Relaxed structures: F-43m GaAs(110) on Pnma NdScO3(100)

2 cells of GaAs(110) on 1 of NdScO3(100), with [001] along [001]; the film is strained by +0.2% and −1.4% in the plane and +0.6% along its normal. The learned potential PET-MAD placed the film on the substrate, for up to three pairs of terminations. DFT then relaxed up to 6 Å on each side of the interface, with the rest of the substrate held and the rest of the film rigid, and the same atoms of each slab alone.

The interface (24 As, 24 Ga, 14 Nd, 42 O and 14 Sc atoms), relaxed in r2SCAN+rVV10:
118
Lattice="5.5714 0 0 0 8.0038 0 0 0 57.6" pbc="T T F"
O 3.626 0.116 7.118
O 3.626 3.89 7.118
O 0.483 2.003 7.726
Nd 2.861 6.007 7.8
Sc 5.404 0.096 8.064
Sc 5.404 3.91 8.062
O 5.21 6.005 8.078
Nd 2.752 2.006 8.191
O 1.609 4.393 9.188
O 1.608 7.613 9.19
O 4.474 0.385 9.799
O 4.472 3.614 9.796
Nd 0.096 6.004 10.585
O 2.223 2.002 10.701
Sc 2.748 0.015 10.912
Sc 2.747 3.989 10.912
O 3.317 6.004 11.043
Nd 5.493 2.002 11.25
O 1.1 4.459 12.104
O 1.1 7.546 12.104
O 3.886 0.458 12.694
O 3.886 3.544 12.694
Nd 2.701 6.003 13.52
O 0.606 2.001 13.615
Sc 0 0 13.848
Sc 0 4.002 13.848
O 4.965 6.003 14.08
Nd 2.87 2.001 14.175
O 1.685 4.459 15.002
O 1.685 7.546 15.002
O 4.471 0.458 15.592
O 4.471 3.544 15.592
Nd 0.084 6.003 16.418
O 2.179 2.001 16.513
Sc 2.786 0 16.745
Sc 2.786 4.002 16.745
O 3.392 6.003 16.978
Nd 5.487 2.001 17.073
O 1.1 4.459 17.899
O 1.1 7.546 17.899
O 3.886 0.458 18.489
O 3.886 3.544 18.489
Nd 2.701 6.003 19.316
O 0.606 2.001 19.411
Sc 0 0 19.643
Sc 0 4.002 19.643
O 4.965 6.003 19.876
Nd 2.87 2.001 19.971
O 1.685 4.459 20.797
O 1.685 7.546 20.797
O 4.465 0.427 21.38
O 4.466 3.574 21.381
O 2.253 2.001 22.284
Nd 0.049 6.002 22.264
Sc 2.795 4.007 22.538
Sc 2.795 7.997 22.538
Nd 5.568 2 22.759
O 3.289 6.002 22.803
O 1.041 4.296 23.564
O 1.04 7.709 23.563
O 3.773 0.41 24.399
O 3.773 3.59 24.4
O 0.504 2 25.037
O 5.125 6.002 24.992
Nd 2.814 6 25.22
Sc 0.024 4.05 25.26
Sc 0.024 7.954 25.259
Nd 2.679 1.999 25.762
O 1.726 4.198 26.473
O 1.726 7.801 26.472
As 4.968 1.993 27.93
As 4.761 5.995 27.965
Ga 0.772 4.113 28.165
Ga 0.772 7.877 28.164
Ga 3.663 1.991 30.004
As 2.237 3.991 30.089
Ga 3.636 5.993 30.096
As 2.237 7.994 30.088
Ga 0.825 0.003 32.087
As 4.986 1.99 32.069
Ga 0.825 3.978 32.087
As 5.019 5.992 32.096
Ga 3.614 1.99 34.09
As 2.219 3.992 34.09
Ga 3.614 5.992 34.09
As 2.219 7.994 34.09
As 5.005 1.991 36.1
Ga 0.829 3.991 36.1
As 5.005 5.993 36.1
Ga 0.829 7.993 36.1
Ga 3.614 1.99 38.109
As 2.219 3.992 38.109
Ga 3.614 5.992 38.109
As 2.219 7.994 38.109
As 5.005 1.991 40.118
Ga 0.829 3.991 40.118
As 5.005 5.993 40.118
Ga 0.829 7.993 40.118
Ga 3.614 1.99 42.128
As 2.219 3.992 42.128
Ga 3.614 5.992 42.128
As 2.219 7.994 42.128
As 5.005 1.991 44.137
Ga 0.829 3.991 44.137
As 5.005 5.993 44.137
Ga 0.829 7.993 44.137
Ga 3.599 1.99 46.127
Ga 3.599 5.992 46.127
As 2.194 3.991 46.162
As 2.194 7.993 46.162
As 5.01 1.987 48.134
As 5.01 5.989 48.134
Ga 0.843 3.988 48.239
Ga 0.843 7.99 48.239
Ga 3.205 1.985 49.739
Ga 3.205 5.987 49.739
As 2.022 3.985 50.41
As 2.022 7.987 50.41

The strained slab of F-43m GaAs(110) alone (24 As and 24 Ga atoms), relaxed in r2SCAN+rVV10:
48
Lattice="5.5714 0 0 0 8.0038 0 0 0 35.84" pbc="T T F"
As 4.851 1.98 6.624
As 4.852 5.981 6.624
Ga 0.463 3.981 7.294
Ga 0.463 7.983 7.294
Ga 3.674 1.983 8.795
Ga 3.674 5.985 8.794
As 2.268 3.984 8.898
As 2.268 7.986 8.898
As 5.028 1.986 10.871
Ga 0.862 3.987 10.907
As 5.027 5.988 10.871
Ga 0.861 7.989 10.907
Ga 3.661 1.986 12.897
As 2.265 3.988 12.897
Ga 3.661 5.988 12.897
As 2.265 7.99 12.897
As 5.051 1.987 14.906
Ga 0.875 3.987 14.906
As 5.051 5.989 14.906
Ga 0.875 7.989 14.906
Ga 3.661 1.986 16.915
As 2.265 3.988 16.915
Ga 3.661 5.988 16.915
As 2.265 7.99 16.915
As 5.051 1.987 18.925
Ga 0.875 3.987 18.925
As 5.051 5.989 18.925
Ga 0.875 7.989 18.925
Ga 3.661 1.986 20.934
As 2.265 3.988 20.934
Ga 3.661 5.988 20.934
As 2.265 7.99 20.934
As 5.051 1.987 22.944
Ga 0.875 3.987 22.944
As 5.051 5.989 22.944
Ga 0.875 7.989 22.944
Ga 3.646 1.986 24.933
Ga 3.646 5.988 24.933
As 2.241 3.987 24.969
As 2.241 7.989 24.969
As 5.056 1.983 26.94
As 5.056 5.985 26.94
Ga 0.889 3.984 27.046
Ga 0.889 7.986 27.046
Ga 3.251 1.981 28.545
Ga 3.251 5.982 28.545
As 2.069 3.981 29.216
As 2.069 7.982 29.216
